Relaxed structures: Fm-3m RbI(100) on Pm-3m BaSnO3(100)

5 cells of RbI(100) on 8 of BaSnO3(100), with [031] along [011]; the film is strained by +0.8% and +0.8% in the plane and +0.1% along its normal. The learned potential PET-MAD placed the film on the substrate, for up to three pairs of terminations. DFT then relaxed up to 6 Å on each side of the interface, with the rest of the substrate held and the rest of the film rigid, and the same atoms of each slab alone.

The interface (40 Ba, 25 I, 120 O, 25 Rb and 40 Sn atoms), relaxed in r2SCAN+rVV10:
250
Lattice="8.2465 8.2465 0 -8.2465 8.2465 0 0 0 50.4" pbc="T T F"
O 2.059 2.06 7.123
O -2.065 6.183 7.123
O 2.059 6.183 7.123
O 6.182 6.183 7.123
O -2.065 10.307 7.123
O 2.059 10.307 7.123
O 6.182 10.307 7.123
O 2.059 14.43 7.123
Ba -4.122 4.122 7.247
Ba 0.001 4.122 7.247
Ba -8.245 8.245 7.247
Ba -4.122 8.245 7.247
Ba 0.001 8.245 7.247
Ba 4.125 8.245 7.247
Ba -4.122 12.369 7.247
Ba 0.001 12.369 7.247
O 0 2.06 9.183
Sn 2.06 2.059 9.162
O -2.061 4.122 9.183
O 2.062 4.122 9.183
O -4.123 6.183 9.183
Sn -2.063 6.183 9.162
O 0 6.183 9.183
Sn 2.061 6.183 9.162
O 4.123 6.183 9.183
Sn 6.184 6.183 9.162
O -6.184 8.245 9.183
O -2.061 8.245 9.183
O 2.062 8.245 9.183
O 6.185 8.245 9.183
O -4.123 10.306 9.183
Sn -2.063 10.306 9.162
O 0 10.307 9.183
Sn 2.061 10.306 9.162
O 4.123 10.306 9.183
Sn 6.184 10.306 9.162
O -2.061 12.368 9.183
O 2.062 12.368 9.183
O 0 14.43 9.183
Sn 2.06 14.429 9.162
O -2.063 2.062 11.232
O 2.061 2.062 11.232
O -6.186 6.185 11.232
O -2.063 6.185 11.232
O 2.061 6.185 11.232
O 6.184 6.185 11.232
O -2.063 10.309 11.232
O 2.061 10.309 11.232
Ba -0.003 4.12 11.261
Ba 4.121 4.12 11.261
Ba -4.126 8.244 11.261
Ba -0.002 8.244 11.261
Ba 4.121 8.244 11.261
Ba 8.244 8.244 11.261
Ba -0.003 12.367 11.261
Ba 4.121 12.367 11.261
Sn -2.062 2.062 13.296
O 0 2.062 13.296
Sn 2.062 2.062 13.296
O -2.062 4.123 13.296
O 2.062 4.123 13.296
Sn -6.185 6.185 13.296
O -4.123 6.185 13.296
Sn -2.062 6.185 13.296
O 0 6.185 13.296
Sn 2.062 6.185 13.296
O 4.123 6.185 13.296
Sn 6.185 6.185 13.296
O -6.185 8.246 13.296
O -2.062 8.246 13.296
O 2.062 8.246 13.296
O 6.185 8.246 13.296
O -4.123 10.308 13.296
Sn -2.062 10.308 13.296
O 0 10.308 13.296
Sn 2.062 10.308 13.296
O 4.123 10.308 13.296
O -2.062 12.37 13.296
O 2.062 12.37 13.296
O 0 14.431 13.296
Ba 0 0 15.357
O -2.062 2.062 15.357
O 2.062 2.062 15.357
Ba -4.123 4.123 15.357
Ba 0 4.123 15.357
Ba 4.123 4.123 15.357
O -6.185 6.185 15.357
O -2.062 6.185 15.357
O 2.062 6.185 15.357
O 6.185 6.185 15.357
Ba -4.123 8.246 15.357
Ba 0 8.246 15.357
Ba 4.123 8.246 15.357
O -2.062 10.308 15.357
O 2.062 10.308 15.357
Ba 0 12.37 15.357
Sn -2.062 2.062 17.419
O 0 2.062 17.419
Sn 2.062 2.062 17.419
O -2.062 4.123 17.419
O 2.062 4.123 17.419
Sn -6.185 6.185 17.419
O -4.123 6.185 17.419
Sn -2.062 6.185 17.419
O 0 6.185 17.419
Sn 2.062 6.185 17.419
O 4.123 6.185 17.419
Sn 6.185 6.185 17.419
O -6.185 8.246 17.419
O -2.062 8.246 17.419
O 2.062 8.246 17.419
O 6.185 8.246 17.419
O -4.123 10.308 17.419
Sn -2.062 10.308 17.419
O 0 10.308 17.419
Sn 2.062 10.308 17.419
O 4.123 10.308 17.419
O -2.062 12.37 17.419
O 2.062 12.37 17.419
O 0 14.431 17.419
Ba 0 0 19.48
O -2.062 2.062 19.48
O 2.062 2.062 19.48
Ba -4.123 4.123 19.48
Ba 0 4.123 19.48
Ba 4.123 4.123 19.48
O -6.185 6.185 19.48
O -2.062 6.185 19.48
O 2.062 6.185 19.48
O 6.185 6.185 19.48
Ba -4.123 8.246 19.48
Ba 0 8.246 19.48
Ba 4.123 8.246 19.48
O -2.062 10.308 19.48
O 2.062 10.308 19.48
Ba 0 12.37 19.48
Sn -2.061 2.062 21.514
O -2.061 4.123 21.506
Sn -6.186 6.186 21.513
O -4.123 6.186 21.511
Sn -2.061 6.185 21.514
O 0.006 6.191 21.549
O 2.06 8.241 21.549
O -6.191 8.252 21.546
O -0.006 10.303 21.55
Sn 2.062 10.307 21.514
O 4.123 10.307 21.508
O 2.061 12.37 21.512
O 0.005 2.06 21.553
Sn 2.064 2.065 21.56
O 2.063 4.124 21.561
Sn 2.065 6.183 21.561
O 4.124 6.185 21.561
Sn 6.183 6.181 21.561
O 6.191 8.241 21.552
O -2.059 8.251 21.555
O -4.123 10.308 21.558
Sn -2.065 10.31 21.561
O -2.062 12.369 21.558
O -0.005 14.432 21.55
O -2.085 6.14 23.543
O -6.152 6.166 23.541
O 2.088 10.338 23.542
O 6.145 10.341 23.543
Ba 0 -0.001 23.64
Ba -4.123 4.123 23.566
Ba 0.052 4.129 23.639
Ba 0.001 8.246 23.64
Ba 4.128 8.195 23.64
Ba -4.128 8.297 23.637
Ba -0.051 12.364 23.637
Ba 4.124 4.123 23.739
O 2.07 6.175 23.657
O 6.174 6.173 23.659
O -6.167 10.313 23.656
O -2.071 10.325 23.658
Sn -2.065 2.076 25.527
Sn -2.073 6.178 25.527
Sn 2.077 10.312 25.525
Sn 2.068 14.418 25.524
O -0.04 2.099 25.569
O -0.045 6.15 25.626
O -4.124 6.203 25.635
O -6.145 8.2 25.636
O -2.105 8.204 25.575
O 2.107 8.288 25.588
O 6.147 8.293 25.626
O 0.047 10.348 25.631
O 4.127 10.291 25.643
O 2.044 12.367 25.623
O 0.043 14.384 25.591
Sn 2.032 2.047 25.734
O -2.039 4.125 25.66
Sn 2.044 6.211 25.736
Sn -2.046 10.278 25.736
Sn -2.035 14.449 25.738
O 2.068 4.132 25.755
O 4.132 6.182 25.765
O -4.133 10.306 25.773
O -2.058 12.359 25.779
Rb -4.121 12.364 28.018
Rb -4.271 7.66 28.102
Rb 4.222 8.868 28.131
Rb 0.554 12.258 28.065
Rb -0.672 4.251 28.194
I 1.577 1.733 28.651
I 1.708 6.628 28.654
I -1.712 9.825 28.657
I -1.616 14.797 28.658
I 4.053 12.392 28.767
I -0.85 5.704 32.025
I -5.731 7.407 32.036
I 5.718 9.098 31.992
I 0.826 10.753 32.032
I 4.115 4.114 32.057
Rb 0.84 2.423 32.175
Rb 2.427 7.394 32.169
Rb -2.444 9.077 32.171
Rb 4.098 12.364 32.242
Rb -0.85 14.05 32.167
I 0.813 2.463 35.757
Rb 4.111 4.112 35.757
Rb -0.837 5.761 35.757
Rb -5.785 7.411 35.757
I 2.462 7.411 35.757
I -2.486 9.06 35.757
Rb 5.761 9.06 35.757
Rb 0.813 10.709 35.757
I 4.111 12.359 35.757
I -0.837 14.008 35.757
Rb 0.824 2.472 39.424
I 4.107 4.115 39.417
I -0.841 5.764 39.417
I -5.789 7.413 39.417
Rb 2.474 7.42 39.424
Rb -2.474 9.07 39.424
I 5.756 9.063 39.417
I 0.808 10.712 39.417
Rb 4.123 12.368 39.424
Rb -0.825 14.018 39.424
I 0.814 2.467 43.091
Rb 4.114 4.116 43.063
Rb -0.834 5.766 43.063
Rb -5.782 7.415 43.063
I 2.464 7.415 43.091
I -2.484 9.065 43.091
Rb 5.764 9.064 43.063
Rb 0.816 10.713 43.063
I 4.113 12.363 43.091
I -0.835 14.012 43.091

The strained slab of Fm-3m RbI(100) alone (25 I and 25 Rb atoms), relaxed in r2SCAN+rVV10:
50
Lattice="8.2465 8.2465 0 -8.2465 8.2465 0 0 0 28" pbc="T T F"
I 0.833 2.476 6.662
I -4.119 4.127 6.663
Rb -0.819 5.767 6.712
Rb -5.764 7.419 6.713
I 2.477 7.419 6.665
I -2.465 9.074 6.669
Rb 5.779 9.064 6.708
Rb 0.835 10.713 6.719
Rb -4.111 12.363 6.713
I -0.814 14.018 6.664
Rb 0.799 2.449 10.337
I -5.801 7.409 10.349
Rb 2.453 7.395 10.336
Rb -2.499 9.047 10.341
I 5.744 9.051 10.346
Rb 4.099 12.347 10.337
Rb -0.849 13.996 10.337
I 4.1 4.101 10.351
I -0.851 5.754 10.35
I 0.801 10.703 10.354
I 0.8 2.445 14.004
Rb -0.849 5.743 14.004
Rb -5.797 7.392 14.004
I 2.45 7.392 14.004
I -2.498 9.042 14.004
Rb 5.748 9.042 14.004
Rb 0.8 10.691 14.004
Rb -4.148 12.34 14.004
I 4.099 12.34 14.004
I -0.849 13.99 14.004
Rb 0.812 2.454 17.671
I 4.094 4.096 17.664
I -0.854 5.746 17.664
I -5.802 7.395 17.664
Rb 2.461 7.402 17.671
I 5.744 9.044 17.664
Rb -2.487 9.051 17.671
I 0.796 10.694 17.664
Rb 4.11 12.35 17.671
Rb -0.837 13.999 17.671
I 0.802 2.449 21.337
Rb -0.846 5.747 21.31
Rb -5.794 7.397 21.31
I 2.451 7.397 21.337
I -2.497 9.046 21.337
Rb 5.751 9.046 21.31
Rb 0.803 10.695 21.31
Rb -4.145 12.345 21.31
I 4.1 12.345 21.337
I -0.848 13.994 21.337

The interface (40 Ba, 25 I, 120 O, 25 Rb and 40 Sn atoms), relaxed in r2SCAN+rVV10:
250
Lattice="8.2465 8.2465 0 -8.2465 8.2465 0 0 0 50.4" pbc="T T F"
O -0.001 2.059 7
Sn 2.06 2.06 7.018
O -2.059 4.122 7
O 2.064 4.122 7
O -4.124 6.182 7
Sn -2.063 6.184 7.018
O -0.001 6.182 7
Sn 2.06 6.184 7.018
O 4.122 6.182 7
Sn 6.183 6.184 7.018
O -6.182 8.245 7
O -2.059 8.245 7
O 2.064 8.245 7
O 6.187 8.245 7
O -4.124 10.306 7
Sn -2.063 10.307 7.018
O -0.001 10.306 7
Sn 2.06 10.307 7.018
O 4.122 10.306 7
Sn 6.183 10.307 7.018
O -2.059 12.368 7
O 2.064 12.368 7
O -0.001 14.429 7
Sn 2.06 14.43 7.018
O -2.062 2.061 9.044
O 2.062 2.061 9.044
Ba -0.002 4.12 8.991
O -6.185 6.184 9.044
O -2.062 6.184 9.044
O 2.062 6.184 9.044
O 6.185 6.184 9.044
Ba -4.125 8.243 8.991
Ba -0.002 8.243 8.991
Ba 4.122 8.243 8.991
O -2.062 10.307 9.044
O 2.062 10.307 9.044
Ba -4.125 12.366 8.991
Ba -0.002 12.366 8.991
Ba 4.122 12.366 8.991
Ba -0.002 16.49 8.991
Sn -2.061 2.06 11.106
O 0.001 2.061 11.1
O -2.059 4.122 11.101
O 2.064 4.122 11.101
Sn -6.184 6.183 11.106
O -4.122 6.184 11.1
Sn -2.061 6.183 11.106
O 0.001 6.184 11.1
Sn 2.062 6.183 11.106
O 4.124 6.184 11.1
O -6.183 8.245 11.101
O -2.059 8.245 11.101
O 2.064 8.245 11.101
O 6.187 8.245 11.101
Sn -6.184 10.306 11.106
O -4.123 10.308 11.1
Sn -2.061 10.306 11.106
O 0.001 10.308 11.1
Sn 2.062 10.306 11.106
O 4.124 10.308 11.1
O -2.059 12.368 11.101
O 2.064 12.368 11.101
Sn -2.061 14.43 11.106
O 0.001 14.431 11.1
Ba 0 0 13.161
O -2.062 2.062 13.161
O 2.062 2.062 13.161
Ba -4.123 4.123 13.161
Ba 0 4.123 13.161
Ba 4.123 4.123 13.161
O -6.185 6.185 13.161
O -2.062 6.185 13.161
O 2.062 6.185 13.161
O 6.185 6.185 13.161
Ba -4.123 8.246 13.161
Ba 0 8.246 13.161
Ba 4.123 8.246 13.161
O -2.062 10.308 13.161
O 2.062 10.308 13.161
Ba 0 12.37 13.161
Sn -2.062 2.062 15.222
O 0 2.062 15.222
Sn 2.062 2.062 15.222
O -2.062 4.123 15.222
O 2.062 4.123 15.222
Sn -6.185 6.185 15.222
O -4.123 6.185 15.222
Sn -2.062 6.185 15.222
O 0 6.185 15.222
Sn 2.062 6.185 15.222
O 4.123 6.185 15.222
Sn 6.185 6.185 15.222
O -6.185 8.246 15.222
O -2.062 8.246 15.222
O 2.062 8.246 15.222
O 6.185 8.246 15.222
O -4.123 10.308 15.222
Sn -2.062 10.308 15.222
O 0 10.308 15.222
Sn 2.062 10.308 15.222
O 4.123 10.308 15.222
O -2.062 12.37 15.222
O 2.062 12.37 15.222
O 0 14.431 15.222
Ba 0 0 17.284
O -2.062 2.062 17.284
O 2.062 2.062 17.284
Ba -4.123 4.123 17.284
Ba 0 4.123 17.284
Ba 4.123 4.123 17.284
O -6.185 6.185 17.284
O -2.062 6.185 17.284
O 2.062 6.185 17.284
O 6.185 6.185 17.284
Ba -4.123 8.246 17.284
Ba 0 8.246 17.284
Ba 4.123 8.246 17.284
O -2.062 10.308 17.284
O 2.062 10.308 17.284
Ba 0 12.37 17.284
Sn -2.062 2.062 19.346
O 0 2.062 19.346
Sn 2.062 2.062 19.346
O -2.062 4.123 19.346
O 2.062 4.123 19.346
Sn -6.185 6.185 19.346
O -4.123 6.185 19.346
Sn -2.062 6.185 19.346
O 0 6.185 19.346
Sn 2.062 6.185 19.346
O 4.123 6.185 19.346
Sn 6.185 6.185 19.346
O -6.185 8.246 19.346
O -2.062 8.246 19.346
O 2.062 8.246 19.346
O 6.185 8.246 19.346
O -4.123 10.308 19.346
Sn -2.062 10.308 19.346
O 0 10.308 19.346
Sn 2.062 10.308 19.346
O 4.123 10.308 19.346
O -2.062 12.37 19.346
O 2.062 12.37 19.346
O 0 14.431 19.346
Ba 0 4.124 21.36
O -2.073 6.204 21.391
O 2.08 6.197 21.391
Ba -4.123 8.247 21.382
Ba 4.123 8.246 21.382
Ba -0.008 8.266 21.383
O -6.171 10.291 21.391
O -2.044 10.323 21.421
O 2.047 10.326 21.42
O 6.167 10.296 21.39
Ba -4.104 12.378 21.384
Ba 0 12.37 21.401
Ba 4.104 12.362 21.383
O -2.047 14.412 21.421
O 2.042 14.418 21.42
Ba 0.008 16.474 21.383
O 0.018 2.061 23.392
O -2.061 4.106 23.393
O 2.061 4.142 23.395
O -4.129 6.179 23.416
Sn -2.078 6.175 23.445
O -0.018 6.187 23.396
Sn 2.051 6.201 23.447
O 6.19 8.242 23.42
O 2.058 8.251 23.418
Sn -6.169 10.32 23.446
O -4.118 10.315 23.422
Sn 6.197 10.293 23.445
Sn -6.17 6.17 23.519
O 4.13 6.197 23.484
Sn 6.2 6.199 23.521
O -6.171 8.241 23.483
O -2.076 8.253 23.483
Sn -2.076 10.323 23.522
O -0.019 10.306 23.516
Sn 2.048 10.293 23.52
O 4.119 10.296 23.482
O -2.062 12.388 23.517
O 2.062 12.35 23.513
O 0.019 14.434 23.514
Ba -0.003 4.125 25.296
Ba 0.065 0.086 25.383
Ba -4.04 4.058 25.382
Ba 4.037 4.187 25.385
Ba -4.127 8.244 25.386
Ba -0.065 8.163 25.384
Ba 4.126 8.248 25.386
Ba 0.004 12.37 25.43
O -1.985 2.051 25.463
O 2.07 2.137 25.466
O -2.078 6.111 25.464
O 1.989 6.199 25.466
O -6.084 6.168 25.579
O 6.203 6.284 25.583
O 2.05 10.209 25.58
O -2.159 10.32 25.584
Rb -5.097 5.853 28.578
Rb 6.513 7.209 28.56
Rb 1.771 9.226 28.568
Rb -3.081 10.596 28.554
I 3.321 5.661 28.779
I -1.536 7.395 28.777
I -6.651 9.04 28.772
I 4.967 10.776 28.771
I 0.031 12.348 28.983
Rb 0.028 4.086 29.057
I -4.912 5.734 32.335
I 6.624 7.389 32.331
I 1.679 9.025 32.333
I -3.276 10.679 32.33
Rb 3.353 5.737 32.399
Rb -1.625 7.408 32.399
Rb -6.563 9.006 32.396
Rb 4.951 10.675 32.396
I 0.028 4.083 32.519
Rb 0.027 12.33 32.493
Rb 0.029 4.077 36.046
Rb -4.918 5.726 36.046
I 3.328 5.726 36.046
I -1.62 7.375 36.046
Rb 6.627 7.375 36.046
I -6.568 9.024 36.046
Rb 1.679 9.024 36.046
Rb -3.269 10.674 36.046
I 4.977 10.674 36.046
I 0.029 12.323 36.046
I 0.025 4.079 39.705
I -4.923 5.729 39.705
Rb 3.34 5.736 39.712
Rb -1.608 7.385 39.712
I 6.622 7.378 39.705
Rb -6.556 9.034 39.712
I 1.674 9.027 39.705
I -3.274 10.676 39.705
Rb 4.989 10.684 39.712
Rb 0.041 12.333 39.712
Rb 0.032 4.081 43.352
Rb -4.915 5.73 43.352
I 3.33 5.73 43.379
I -1.618 7.38 43.379
Rb 6.63 7.379 43.352
I -6.566 9.029 43.379
Rb 1.682 9.029 43.352
Rb -3.266 10.678 43.352
I 4.979 10.678 43.379
I 0.031 12.328 43.379
